Relaxed surfaces of Ge2N2O (Imm2)

Miller indices refer to the conventional cell with roughly a = 3.1 Å, b = 9.5 Å, c = 4.8 Å. A slab's termination, or an adsorbate's site, needn't be the most stable one. Unless it was free, the lattice is the bulk crystal's, which may come from another functional.

A (110) slab (10 Ge, 10 N and 5 O atoms), relaxed in r2SCAN+rVV10 with the first 10 atoms held:
25
Lattice="4.8284 0 0 -2.4142 4.8376 0 0 0 28.0632" pbc="T T F"
N 1 1.629 11.228
N 3.414 0.302 12.4
Ge 0.036 1.379 12.759
O -0.686 2.9 13.266
Ge 0.036 4.421 13.774
N 1 0.66 14.133
N 1 4.171 15.304
Ge 0.036 0.41 15.663
O -0.686 1.931 16.171
Ge 0.036 3.452 16.678
O 2.333 0.232 6.949
Ge -0.197 3.271 6.917
Ge 2.59 1.751 7.898
N 0.956 2.553 8.254
N 3.413 1.307 9.509
Ge 0.061 2.343 9.835
O -0.658 3.895 10.291
Ge 2.459 0.57 10.853
N -1.408 4.538 17.018
N 0.904 3.323 18.266
Ge 2.477 4.187 18.519
N 3.222 2.703 19.629
O 0.111 0.642 19.654
Ge 0.455 2.405 19.905
N 2.475 1.962 20.184

A (010) slab (12 Ge, 12 N and 6 O atoms), relaxed in r2SCAN+rVV10:
30
Lattice="4.8284 0 0 0 6.1237 0 0 0 27.6668" pbc="T T F"
O 1.54 6.107 6.925
Ge 2.352 6.115 8.352
N 3.408 1.496 8.825
N 3.409 4.612 8.83
Ge 2.576 3.054 8.9
N 0.945 3.055 9.588
N 1.092 6.117 9.82
Ge 0.055 1.464 9.927
Ge 0.057 4.645 9.931
O 4.161 1.575 11.533
O 4.162 4.542 11.537
Ge 0.052 1.533 13.137
Ge 0.049 4.59 13.144
N 1.018 3.062 13.393
N 1.008 6.123 13.39
N 3.432 1.531 14.274
N 3.422 4.594 14.277
Ge 2.463 0.003 14.523
Ge 2.466 3.06 14.53
O 1.748 0.051 16.13
O 1.747 3.018 16.134
Ge 2.47 3.128 17.74
Ge 2.471 6.071 17.736
N 3.506 4.599 17.847
N 3.359 1.538 18.079
Ge 0.162 1.539 18.766
N 0.994 3.097 18.842
N 0.995 6.104 18.837
Ge 4.766 4.602 19.315
O 3.954 4.609 20.742

A (051) slab (24 Ge, 24 N and 12 O atoms), relaxed in r2SCAN+rVV10 with the first 24 atoms held:
60
Lattice="6.1237 0 0 1.5309 12.914 0 0 0 24.2343" pbc="T T F"
Ge 3.062 6.234 10.421
Ge 6.124 6.234 10.421
O 3.062 10.642 10.382
O 6.124 10.642 10.382
Ge 1.531 3.486 10.855
Ge 4.593 3.486 10.855
N 3.062 4.475 10.967
N 6.124 4.475 10.967
N 1.531 7.047 10.995
N 4.593 7.047 10.995
O 1.531 2.241 12.097
O 4.593 2.241 12.097
Ge 3.062 10.747 12.137
Ge 6.124 10.747 12.137
Ge 1.531 8 12.571
Ge 4.593 8 12.571
N 3.062 8.988 12.682
N 6.124 8.988 12.682
N 1.531 11.56 12.711
N 4.593 11.56 12.711
O 1.531 6.754 13.813
O 4.593 6.754 13.813
Ge 1.531 2.347 13.853
Ge 4.593 2.347 13.853
N 4.6 7.814 6.578
N 1.645 8.009 6.844
O 6.141 1.89 6.853
Ge 1.917 9.793 7.188
Ge 3.186 7.213 7.342
N 3.394 10.588 7.518
Ge 6.028 8.03 7.612
N 6.374 9.995 7.83
Ge 6.14 1.582 8.467
O 3.028 6.075 8.66
O 6.126 6.599 8.703
Ge 6.187 11.54 8.888
Ge 3.075 11.679 8.914
N 4.666 12.645 8.902
N 1.52 12.656 8.965
Ge 3.108 1.479 9.18
N 1.547 2.302 9.414
N 4.631 2.359 9.393
Ge 1.549 12.449 14.321
Ge 4.576 12.431 14.326
N 1.54 0.554 14.435
N 6.121 3.215 14.374
N 4.586 0.506 14.479
N 3.063 3.116 14.512
O 1.685 10.988 15.434
O 4.437 10.973 15.436
Ge 3.055 9.912 15.522
Ge 3.063 4.56 15.593
Ge 1.421 7.147 15.571
Ge 4.7 7.15 15.571
N 3.059 8.156 15.887
Ge 6.122 4.155 16.098
N 1.537 5.319 16.056
N 4.585 5.323 16.059
N 6.123 8.019 16.128
O 6.119 3.035 17.306
